Relaxed structures from a DFT study of SiH2(NHtBu)2 adsorbed on bare TiN(100)

They can include metastable forms and reference structures, such as a clean host or a free molecule. Learned potentials proposed many of the starting structures, and made any amorphous part.

A slab (C8H22N82SiTi80), relaxed in r2SCAN+rVV10 with the first 80 atoms held:
193
Lattice="13.3585 0 0 0 13.3585 0 0 0 30" pbc="T T F"
N 0 0 5
N 6.679 0 5
Ti 4.676 0.668 5
Ti 11.355 0.668 5
N 2.672 1.336 5
N 9.351 1.336 5
Ti 0.668 2.004 5
Ti 7.347 2.004 5
N 5.343 2.672 5
N 12.023 2.672 5
Ti 3.34 3.34 5
Ti 10.019 3.34 5
N 1.336 4.008 5
N 8.015 4.008 5
Ti 6.011 4.676 5
Ti 12.691 4.676 5
N 4.008 5.343 5
N 10.687 5.343 5
Ti 2.004 6.011 5
Ti 8.683 6.011 5
N 0 6.679 5
N 6.679 6.679 5
Ti 4.676 7.347 5
Ti 11.355 7.347 5
N 2.672 8.015 5
N 9.351 8.015 5
Ti 0.668 8.683 5
Ti 7.347 8.683 5
N 5.343 9.351 5
N 12.023 9.351 5
Ti 3.34 10.019 5
Ti 10.019 10.019 5
N 1.336 10.687 5
N 8.015 10.687 5
Ti 6.011 11.355 5
Ti 12.691 11.355 5
N 4.008 12.023 5
N 10.687 12.023 5
Ti 2.004 12.691 5
Ti 8.683 12.691 5
Ti 0 0 7.112
Ti 6.679 0 7.112
N 4.676 0.668 7.112
N 11.355 0.668 7.112
Ti 2.672 1.336 7.112
Ti 9.351 1.336 7.112
N 0.668 2.004 7.112
N 7.347 2.004 7.112
Ti 5.343 2.672 7.112
Ti 12.023 2.672 7.112
N 3.34 3.34 7.112
N 10.019 3.34 7.112
Ti 1.336 4.008 7.112
Ti 8.015 4.008 7.112
N 6.011 4.676 7.112
N 12.691 4.676 7.112
Ti 4.008 5.343 7.112
Ti 10.687 5.343 7.112
N 2.004 6.011 7.112
N 8.683 6.011 7.112
Ti 0 6.679 7.112
Ti 6.679 6.679 7.112
N 4.676 7.347 7.112
N 11.355 7.347 7.112
Ti 2.672 8.015 7.112
Ti 9.351 8.015 7.112
N 0.668 8.683 7.112
N 7.347 8.683 7.112
Ti 5.343 9.351 7.112
Ti 12.023 9.351 7.112
N 3.34 10.019 7.112
N 10.019 10.019 7.112
Ti 1.336 10.687 7.112
Ti 8.015 10.687 7.112
N 6.011 11.355 7.112
N 12.691 11.355 7.112
Ti 4.008 12.023 7.112
Ti 10.687 12.023 7.112
N 2.004 12.691 7.112
N 8.683 12.691 7.112
N 0.002 0 9.238
N 6.681 0.001 9.242
Ti 4.678 0.675 9.228
Ti 11.361 0.664 9.215
N 2.672 1.337 9.24
N 9.352 1.334 9.24
Ti 0.671 2.003 9.216
Ti 7.34 2.024 9.242
N 5.344 2.673 9.24
N 12.024 2.671 9.236
Ti 10.009 3.342 9.233
Ti 3.358 3.351 9.242
N 1.336 4.006 9.233
N 8.015 4.007 9.245
Ti 6.012 4.676 9.247
Ti 12.692 4.676 9.209
N 4.008 5.343 9.248
N 10.687 5.345 9.234
Ti 2.014 6.008 9.229
Ti 8.661 5.998 9.237
N -0.001 6.681 9.234
N 6.678 6.678 9.246
Ti 4.684 7.327 9.248
Ti 11.352 7.35 9.213
N 2.672 8.016 9.241
N 9.35 8.015 9.238
Ti 0.663 8.688 9.215
Ti 7.344 8.675 9.23
N 5.341 9.348 9.243
N 12.021 9.352 9.237
Ti 3.339 10.02 9.215
Ti 10.022 10.024 9.216
N 1.336 10.686 9.237
N 8.015 10.686 9.236
Ti 6.011 11.353 9.209
Ti 12.691 11.355 9.221
N 4.007 12.023 9.236
N 10.688 12.024 9.237
Ti 2 12.687 9.216
Ti 8.685 12.69 9.215
Ti 0.001 0.003 11.23
Ti 2.656 1.329 11.229
Ti 9.361 1.311 11.228
Ti 12.015 2.674 11.228
Ti 1.315 3.995 11.229
Ti 10.707 5.364 11.225
Ti 0.007 6.68 11.224
Ti 2.664 8.039 11.228
Ti 9.366 8.022 11.226
Ti 12.022 9.349 11.23
Ti 5.331 9.369 11.235
Ti 1.336 10.689 11.23
Ti 8.015 10.675 11.229
Ti 4.008 12.034 11.229
Ti 10.686 12.021 11.23
Ti 6.692 13.339 11.232
Ti 5.315 2.582 11.289
Ti 8.142 3.975 11.311
Ti 3.886 5.367 11.308
N 8.7 6.019 11.346
Ti 6.707 6.767 11.297
N 4.67 0.651 11.409
N 11.36 0.658 11.389
N 0.663 1.999 11.389
N 7.362 1.984 11.373
N 3.319 3.33 11.364
N 10.05 3.33 11.41
N 6.013 4.679 11.374
N 12.691 4.679 11.383
N 1.978 6.025 11.389
N 4.661 7.362 11.388
N 11.357 7.353 11.387
N 0.664 8.693 11.389
N 7.353 8.699 11.412
N 3.335 10.025 11.388
N 10.026 10.022 11.387
N 6.011 11.354 11.386
N 12.691 11.355 11.386
N 1.997 12.688 11.388
N 8.688 12.684 11.388
Si 6.015 4.655 13.119
H 5.482 3.134 13.162
H 6.562 6.173 13.239
H 1.841 4.032 13.627
N 7.611 4.012 13.643
H 7.488 3.006 13.736
N 4.42 5.217 13.708
H 10.057 5.487 13.696
H 4.47 6.226 13.836
H 1.817 5.767 14.019
H 10.036 3.071 14.146
H 8.662 6.505 14.087
H 3.672 2.57 14.266
C 2.066 4.776 14.399
C 9.296 5.698 14.453
C 8.49 4.444 14.773
C 3.541 4.675 14.796
C 9.459 3.294 15.047
C 3.845 3.217 15.126
H 8.919 2.391 15.35
H 1.428 4.551 15.257
H 9.818 6.032 15.352
H 4.879 3.082 15.452
H 10.151 3.558 15.848
H 6.974 5.566 15.836
H 3.527 6.58 15.842
H 3.188 2.901 15.938
C 7.632 4.712 16.012
C 3.767 5.532 16.045
H 7.018 3.84 16.253
H 4.806 5.473 16.371
H 8.256 4.94 16.879
H 3.13 5.195 16.865

A slab (C8H22N82SiTi80), relaxed in r2SCAN+rVV10 with the first 80 atoms held:
193
Lattice="13.3585 0 0 0 13.3585 0 0 0 30" pbc="T T F"
N 0 0 5
N 6.679 0 5
Ti 4.676 0.668 5
Ti 11.355 0.668 5
N 2.672 1.336 5
N 9.351 1.336 5
Ti 0.668 2.004 5
Ti 7.347 2.004 5
N 5.343 2.672 5
N 12.023 2.672 5
Ti 3.34 3.34 5
Ti 10.019 3.34 5
N 1.336 4.008 5
N 8.015 4.008 5
Ti 6.011 4.676 5
Ti 12.691 4.676 5
N 4.008 5.343 5
N 10.687 5.343 5
Ti 2.004 6.011 5
Ti 8.683 6.011 5
N 0 6.679 5
N 6.679 6.679 5
Ti 4.676 7.347 5
Ti 11.355 7.347 5
N 2.672 8.015 5
N 9.351 8.015 5
Ti 0.668 8.683 5
Ti 7.347 8.683 5
N 5.343 9.351 5
N 12.023 9.351 5
Ti 3.34 10.019 5
Ti 10.019 10.019 5
N 1.336 10.687 5
N 8.015 10.687 5
Ti 6.011 11.355 5
Ti 12.691 11.355 5
N 4.008 12.023 5
N 10.687 12.023 5
Ti 2.004 12.691 5
Ti 8.683 12.691 5
Ti 0 0 7.112
Ti 6.679 0 7.112
N 4.676 0.668 7.112
N 11.355 0.668 7.112
Ti 2.672 1.336 7.112
Ti 9.351 1.336 7.112
N 0.668 2.004 7.112
N 7.347 2.004 7.112
Ti 5.343 2.672 7.112
Ti 12.023 2.672 7.112
N 3.34 3.34 7.112
N 10.019 3.34 7.112
Ti 1.336 4.008 7.112
Ti 8.015 4.008 7.112
N 6.011 4.676 7.112
N 12.691 4.676 7.112
Ti 4.008 5.343 7.112
Ti 10.687 5.343 7.112
N 2.004 6.011 7.112
N 8.683 6.011 7.112
Ti 0 6.679 7.112
Ti 6.679 6.679 7.112
N 4.676 7.347 7.112
N 11.355 7.347 7.112
Ti 2.672 8.015 7.112
Ti 9.351 8.015 7.112
N 0.668 8.683 7.112
N 7.347 8.683 7.112
Ti 5.343 9.351 7.112
Ti 12.023 9.351 7.112
N 3.34 10.019 7.112
N 10.019 10.019 7.112
Ti 1.336 10.687 7.112
Ti 8.015 10.687 7.112
N 6.011 11.355 7.112
N 12.691 11.355 7.112
Ti 4.008 12.023 7.112
Ti 10.687 12.023 7.112
N 2.004 12.691 7.112
N 8.683 12.691 7.112
N 0.002 -0.001 9.237
N 6.681 0.002 9.243
Ti 4.679 0.676 9.229
Ti 11.36 0.663 9.215
N 2.673 1.337 9.239
N 9.351 1.335 9.24
Ti 0.671 2 9.213
Ti 7.338 2.025 9.247
N 5.345 2.674 9.245
N 12.024 2.67 9.233
Ti 10.01 3.344 9.228
Ti 3.362 3.352 9.24
N 1.335 4.006 9.235
N 8.015 4.008 9.246
Ti 6.011 4.676 9.247
Ti 12.688 4.676 9.208
N 4.008 5.344 9.249
N 10.686 5.345 9.233
Ti 2.014 6.009 9.231
Ti 8.665 6 9.241
N -0.001 6.68 9.235
N 6.679 6.678 9.24
Ti 4.683 7.326 9.245
Ti 11.352 7.347 9.217
N 2.672 8.017 9.24
N 9.351 8.015 9.24
Ti 0.663 8.687 9.215
Ti 7.345 8.676 9.228
N 5.341 9.349 9.242
N 12.021 9.351 9.238
Ti 3.338 10.02 9.216
Ti 10.022 10.023 9.215
N 1.335 10.686 9.237
N 8.015 10.686 9.236
Ti 6.011 11.356 9.21
Ti 12.691 11.355 9.221
N 4.008 12.023 9.236
N 10.688 12.023 9.237
Ti 2.001 12.687 9.216
Ti 8.684 12.689 9.214
Ti 0.002 0.002 11.23
Ti 2.659 1.329 11.228
Ti 9.359 1.312 11.227
Ti 12.015 2.67 11.223
Ti 1.31 3.988 11.223
Ti 10.708 5.357 11.231
Ti 0.007 6.679 11.226
Ti 2.663 8.039 11.228
Ti 9.367 8.022 11.229
Ti 12.022 9.348 11.23
Ti 5.331 9.371 11.233
Ti 1.337 10.688 11.23
Ti 8.015 10.676 11.229
Ti 4.008 12.034 11.229
Ti 10.687 12.021 11.23
Ti 6.692 13.34 11.234
Ti 5.318 2.585 11.297
Ti 8.139 3.984 11.306
Ti 3.881 5.371 11.316
Ti 6.707 6.769 11.291
N 4.671 0.652 11.411
N 11.359 0.658 11.388
N 0.665 1.999 11.388
N 7.363 1.989 11.385
N 3.32 3.332 11.355
N 10.046 3.325 11.388
N 6.013 4.674 11.373
N 12.691 4.673 11.384
N 1.974 6.021 11.401
N 8.703 6.022 11.361
N 4.661 7.365 11.378
N 11.359 7.353 11.389
N 0.663 8.692 11.388
N 7.353 8.7 11.409
N 3.335 10.025 11.389
N 10.026 10.021 11.387
N 6.012 11.355 11.386
N 12.691 11.354 11.386
N 1.997 12.688 11.387
N 8.688 12.684 11.388
Si 6.022 4.689 13.119
H 5.491 3.169 13.219
H 6.552 6.212 13.164
H 10.115 5.478 13.611
H 2.549 3.29 13.738
N 7.622 4.125 13.696
N 4.431 5.314 13.668
H 7.573 3.116 13.813
H 4.54 6.322 13.764
H 10.28 3.732 13.935
H 1.777 5.715 13.924
C 9.968 4.687 14.356
H 8.231 6.784 14.41
H 3.929 2.729 14.676
C 3.097 3.433 14.67
C 8.5 4.66 14.789
C 3.57 4.876 14.809
C 2.355 5.802 14.846
H 2.665 6.848 14.95
H 10.607 4.927 15.209
C 8.104 6.068 15.221
H 2.436 3.194 15.506
H 7.065 6.111 15.555
H 8.687 2.698 15.705
H 1.713 5.556 15.694
C 8.367 3.707 15.982
H 5.231 4.366 16.107
C 4.358 5.023 16.114
H 8.742 6.371 16.054
H 4.703 6.052 16.245
H 7.331 3.656 16.324
H 8.988 4.039 16.816
H 3.741 4.758 16.976

A slab (C8H22N82SiTi80), relaxed in r2SCAN+rVV10 with the first 80 atoms held:
193
Lattice="13.3585 0 0 0 13.3585 0 0 0 30" pbc="T T F"
N 0 0 5
N 6.679 0 5
Ti 4.676 0.668 5
Ti 11.355 0.668 5
N 2.672 1.336 5
N 9.351 1.336 5
Ti 0.668 2.004 5
Ti 7.347 2.004 5
N 5.343 2.672 5
N 12.023 2.672 5
Ti 3.34 3.34 5
Ti 10.019 3.34 5
N 1.336 4.008 5
N 8.015 4.008 5
Ti 6.011 4.676 5
Ti 12.691 4.676 5
N 4.008 5.343 5
N 10.687 5.343 5
Ti 2.004 6.011 5
Ti 8.683 6.011 5
N 0 6.679 5
N 6.679 6.679 5
Ti 4.676 7.347 5
Ti 11.355 7.347 5
N 2.672 8.015 5
N 9.351 8.015 5
Ti 0.668 8.683 5
Ti 7.347 8.683 5
N 5.343 9.351 5
N 12.023 9.351 5
Ti 3.34 10.019 5
Ti 10.019 10.019 5
N 1.336 10.687 5
N 8.015 10.687 5
Ti 6.011 11.355 5
Ti 12.691 11.355 5
N 4.008 12.023 5
N 10.687 12.023 5
Ti 2.004 12.691 5
Ti 8.683 12.691 5
Ti 0 0 7.112
Ti 6.679 0 7.112
N 4.676 0.668 7.112
N 11.355 0.668 7.112
Ti 2.672 1.336 7.112
Ti 9.351 1.336 7.112
N 0.668 2.004 7.112
N 7.347 2.004 7.112
Ti 5.343 2.672 7.112
Ti 12.023 2.672 7.112
N 3.34 3.34 7.112
N 10.019 3.34 7.112
Ti 1.336 4.008 7.112
Ti 8.015 4.008 7.112
N 6.011 4.676 7.112
N 12.691 4.676 7.112
Ti 4.008 5.343 7.112
Ti 10.687 5.343 7.112
N 2.004 6.011 7.112
N 8.683 6.011 7.112
Ti 0 6.679 7.112
Ti 6.679 6.679 7.112
N 4.676 7.347 7.112
N 11.355 7.347 7.112
Ti 2.672 8.015 7.112
Ti 9.351 8.015 7.112
N 0.668 8.683 7.112
N 7.347 8.683 7.112
Ti 5.343 9.351 7.112
Ti 12.023 9.351 7.112
N 3.34 10.019 7.112
N 10.019 10.019 7.112
Ti 1.336 10.687 7.112
Ti 8.015 10.687 7.112
N 6.011 11.355 7.112
N 12.691 11.355 7.112
Ti 4.008 12.023 7.112
Ti 10.687 12.023 7.112
N 2.004 12.691 7.112
N 8.683 12.691 7.112
N 0.002 -0.001 9.237
N 6.681 0.002 9.243
Ti 4.679 0.676 9.23
Ti 11.36 0.663 9.215
N 2.673 1.336 9.237
N 9.351 1.335 9.241
Ti 0.671 2.002 9.214
Ti 7.339 2.025 9.247
N 5.345 2.673 9.245
N 12.024 2.67 9.234
Ti 10.01 3.343 9.229
Ti 3.361 3.353 9.237
N 1.336 4.006 9.234
N 8.014 4.008 9.248
Ti 6.011 4.676 9.246
Ti 12.691 4.675 9.211
N 4.008 5.345 9.245
N 10.687 5.345 9.234
Ti 2.013 6.008 9.234
Ti 8.665 6 9.241
N -0.001 6.68 9.237
N 6.679 6.678 9.239
Ti 4.683 7.327 9.242
Ti 11.352 7.347 9.217
N 2.671 8.017 9.24
N 9.351 8.014 9.24
Ti 0.662 8.687 9.215
Ti 7.345 8.676 9.227
N 5.342 9.35 9.242
N 12.021 9.351 9.238
Ti 3.338 10.02 9.215
Ti 10.023 10.023 9.216
N 1.335 10.686 9.237
N 8.016 10.687 9.236
Ti 6.012 11.356 9.209
Ti 12.691 11.354 9.221
N 4.008 12.023 9.236
N 10.687 12.024 9.237
Ti 2.001 12.686 9.216
Ti 8.684 12.689 9.215
Ti 0.001 0.002 11.23
Ti 2.657 1.327 11.225
Ti 9.359 1.312 11.228
Ti 12.016 2.671 11.224
Ti 1.319 3.986 11.229
Ti 10.707 5.357 11.231
Ti 0.008 6.677 11.229
Ti 2.662 8.04 11.228
Ti 9.366 8.022 11.229
Ti 12.022 9.348 11.23
Ti 5.33 9.37 11.232
Ti 1.337 10.689 11.23
Ti 8.015 10.676 11.229
Ti 4.008 12.034 11.229
Ti 10.687 12.021 11.23
Ti 6.692 13.341 11.234
Ti 5.314 2.584 11.296
N 3.324 3.332 11.343
Ti 8.136 3.983 11.308
Ti 3.882 5.38 11.309
Ti 6.709 6.769 11.289
N 4.67 0.651 11.411
N 11.359 0.658 11.389
N 0.666 1.998 11.387
N 7.361 1.989 11.388
N 10.045 3.326 11.39
N 6.009 4.672 11.373
N 12.69 4.673 11.384
N 1.974 6.022 11.411
N 8.703 6.021 11.364
N 4.662 7.367 11.374
N 11.359 7.352 11.39
N 0.663 8.693 11.389
N 7.353 8.7 11.409
N 3.335 10.026 11.388
N 10.026 10.021 11.388
N 6.012 11.355 11.385
N 12.69 11.354 11.386
N 1.997 12.688 11.387
N 8.688 12.684 11.388
Si 6.005 4.695 13.116
H 5.445 3.177 13.233
H 6.545 6.215 13.158
H 10.132 5.389 13.63
N 7.596 4.127 13.706
H 1.822 4.216 13.668
N 4.418 5.343 13.653
H 4.541 6.348 13.741
H 7.545 3.118 13.828
H 3.07 2.968 13.903
H 10.224 3.649 13.998
H 8.279 6.783 14.343
C 2.559 3.809 14.37
C 9.942 4.625 14.393
H 2.169 6.524 14.387
C 8.468 4.665 14.802
C 3.541 4.902 14.783
H 2.011 3.455 15.246
C 2.747 6.13 15.227
C 8.117 6.101 15.178
H 10.578 4.861 15.25
H 7.077 6.196 15.497
H 4.955 3.497 15.635
H 3.415 6.915 15.594
H 8.558 2.731 15.788
C 4.398 4.386 15.941
C 8.276 3.762 16.024
H 2.055 5.871 16.031
H 8.757 6.41 16.008
H 7.235 3.768 16.349
H 5.109 5.151 16.263
H 3.776 4.117 16.797
H 8.9 4.097 16.855

The free adsorbate (C8H22N2Si), relaxed in r2SCAN+rVV10:
33
C8H22N2Si
Si 0.006 -0.072 -1.679
H 0.508 0.979 -2.599
H -0.601 -1.195 -2.444
C 2.578 1.154 -0.329
C 2.296 -0.296 0.058
C 1.805 -0.348 1.51
C 3.576 -1.12 -0.082
N 1.286 -0.852 -0.852
H 3.343 1.572 0.327
H 2.929 1.219 -1.359
H 1.679 1.768 -0.229
H 1.569 -1.376 1.796
H 2.565 0.031 2.198
H 0.903 0.256 1.621
H 4.355 -0.747 0.586
H 3.943 -1.081 -1.108
H 3.388 -2.166 0.175
H 1.23 -1.858 -0.792
C -3.537 0.266 -0.777
C -2.261 0.305 0.072
C -1.946 -1.1 0.579
C -2.464 1.244 1.262
N -1.135 0.8 -0.731
H -3.774 1.263 -1.156
H -3.402 -0.399 -1.632
H -4.392 -0.088 -0.195
H -1.807 -1.797 -0.25
H -1.041 -1.102 1.187
H -2.774 -1.47 1.187
H -2.666 2.261 0.916
H -1.569 1.268 1.885
H -3.309 0.924 1.875
H -1.279 1.759 -1.019

A slab (C8H22N82SiTi80), relaxed in rev-vdW-DF2 with the first 80 atoms held:
193
Lattice="13.3772 0 0 0 13.3772 0 0 0 30.042" pbc="T T F"
N 0 0 5.007
N 6.688 0 5.007
Ti 4.683 0.669 5.007
Ti 11.371 0.669 5.007
N 2.676 1.338 5.007
N 9.364 1.338 5.007
Ti 0.669 2.007 5.007
Ti 7.357 2.007 5.007
N 5.351 2.676 5.007
N 12.04 2.676 5.007
Ti 3.345 3.345 5.007
Ti 10.033 3.345 5.007
N 1.338 4.014 5.007
N 8.026 4.014 5.007
Ti 6.019 4.683 5.007
Ti 12.709 4.683 5.007
N 4.014 5.351 5.007
N 10.702 5.351 5.007
Ti 2.007 6.019 5.007
Ti 8.695 6.019 5.007
N 0 6.688 5.007
N 6.688 6.688 5.007
Ti 4.683 7.357 5.007
Ti 11.371 7.357 5.007
N 2.676 8.026 5.007
N 9.364 8.026 5.007
Ti 0.669 8.695 5.007
Ti 7.357 8.695 5.007
N 5.351 9.364 5.007
N 12.04 9.364 5.007
Ti 3.345 10.033 5.007
Ti 10.033 10.033 5.007
N 1.338 10.702 5.007
N 8.026 10.702 5.007
Ti 6.019 11.371 5.007
Ti 12.709 11.371 5.007
N 4.014 12.04 5.007
N 10.702 12.04 5.007
Ti 2.007 12.709 5.007
Ti 8.695 12.709 5.007
Ti 0 0 7.122
Ti 6.688 0 7.122
N 4.683 0.669 7.122
N 11.371 0.669 7.122
Ti 2.676 1.338 7.122
Ti 9.364 1.338 7.122
N 0.669 2.007 7.122
N 7.357 2.007 7.122
Ti 5.351 2.676 7.122
Ti 12.04 2.676 7.122
N 3.345 3.345 7.122
N 10.033 3.345 7.122
Ti 1.338 4.014 7.122
Ti 8.026 4.014 7.122
N 6.019 4.683 7.122
N 12.709 4.683 7.122
Ti 4.014 5.351 7.122
Ti 10.702 5.351 7.122
N 2.007 6.019 7.122
N 8.695 6.019 7.122
Ti 0 6.688 7.122
Ti 6.688 6.688 7.122
N 4.683 7.357 7.122
N 11.371 7.357 7.122
Ti 2.676 8.026 7.122
Ti 9.364 8.026 7.122
N 0.669 8.695 7.122
N 7.357 8.695 7.122
Ti 5.351 9.364 7.122
Ti 12.04 9.364 7.122
N 3.345 10.033 7.122
N 10.033 10.033 7.122
Ti 1.338 10.702 7.122
Ti 8.026 10.702 7.122
N 6.019 11.371 7.122
N 12.709 11.371 7.122
Ti 4.014 12.04 7.122
Ti 10.702 12.04 7.122
N 2.007 12.709 7.122
N 8.695 12.709 7.122
Ti 4.685 0.676 9.237
Ti 11.376 0.666 9.225
Ti 0.671 2.006 9.226
N 12.04 2.675 9.248
Ti 10.023 3.347 9.241
N 1.338 4.011 9.245
Ti 12.711 4.682 9.219
N 10.702 5.353 9.248
Ti 2.016 6.016 9.238
N -0.001 6.691 9.247
Ti 11.368 7.362 9.223
Ti 0.664 8.7 9.225
Ti 7.354 8.687 9.238
Ti 3.344 10.035 9.224
Ti 10.035 10.037 9.226
Ti 6.02 11.37 9.22
Ti 12.708 11.371 9.231
Ti 2.004 12.704 9.226
Ti 8.697 12.708 9.225
N 0.002 0 9.252
N 6.691 0.002 9.256
N 2.676 1.338 9.254
N 9.364 1.337 9.253
Ti 7.35 2.028 9.256
N 5.351 2.676 9.252
Ti 3.362 3.356 9.252
N 8.026 4.013 9.26
Ti 6.02 4.682 9.263
N 4.013 5.351 9.258
Ti 8.674 6.007 9.251
N 6.687 6.687 9.256
Ti 4.691 7.337 9.258
N 2.676 8.028 9.254
N 9.363 8.026 9.251
N 5.349 9.362 9.257
N 12.038 9.366 9.251
N 1.337 10.701 9.251
N 8.026 10.701 9.251
N 4.013 12.04 9.25
N 10.702 12.041 9.251
Ti 0 0.002 11.246
Ti 2.66 1.33 11.244
Ti 9.374 1.314 11.243
Ti 12.034 2.675 11.24
Ti 1.316 4 11.244
Ti 10.727 5.371 11.236
Ti 0.006 6.691 11.238
Ti 9.378 8.034 11.242
Ti 2.667 8.051 11.243
Ti 5.338 9.383 11.249
Ti 12.039 9.363 11.245
Ti 1.338 10.704 11.246
Ti 8.026 10.693 11.245
Ti 4.014 12.049 11.245
Ti 10.702 12.038 11.246
Ti 6.701 13.358 11.248
Ti 5.324 2.588 11.304
Ti 8.15 3.986 11.329
Ti 3.892 5.374 11.319
Ti 6.714 6.774 11.309
N 4.677 0.652 11.423
N 11.375 0.66 11.402
N 0.665 2.002 11.403
N 7.372 1.99 11.395
N 3.325 3.334 11.379
N 10.063 3.336 11.416
N 6.019 4.683 11.389
N 12.709 4.685 11.398
N 1.979 6.034 11.404
N 8.714 6.027 11.372
N 4.667 7.372 11.401
N 11.373 7.363 11.402
N 0.664 8.705 11.402
N 7.363 8.711 11.424
N 3.34 10.039 11.402
N 10.039 10.036 11.401
N 6.02 11.37 11.4
N 12.708 11.371 11.4
N 2 12.706 11.402
N 8.7 12.703 11.403
Si 6.009 4.672 13.147
H 5.473 3.14 13.19
H 6.547 6.201 13.237
H 1.91 3.881 13.643
N 7.61 4.042 13.696
N 4.399 5.247 13.718
H 9.488 6.08 13.748
H 7.496 3.024 13.796
H 4.457 6.267 13.829
H 10.274 3.636 13.951
H 1.727 5.639 13.968
C 2.051 4.68 14.394
H 3.804 2.581 14.475
C 8.946 5.935 14.693
H 8.107 6.645 14.708
C 8.474 4.488 14.84
C 3.524 4.722 14.826
C 9.693 3.557 14.881
H 9.38 2.505 14.997
C 3.93 3.317 15.28
H 1.407 4.434 15.252
H 9.621 6.18 15.527
H 4.976 3.282 15.618
H 10.343 3.812 15.731
H 3.333 6.709 15.712
C 3.656 5.697 16.008
H 3.29 3.02 16.125
H 6.812 5.016 16.149
C 7.686 4.347 16.152
H 7.333 3.313 16.291
H 4.698 5.756 16.355
H 3.028 5.377 16.852
H 8.313 4.612 17.016
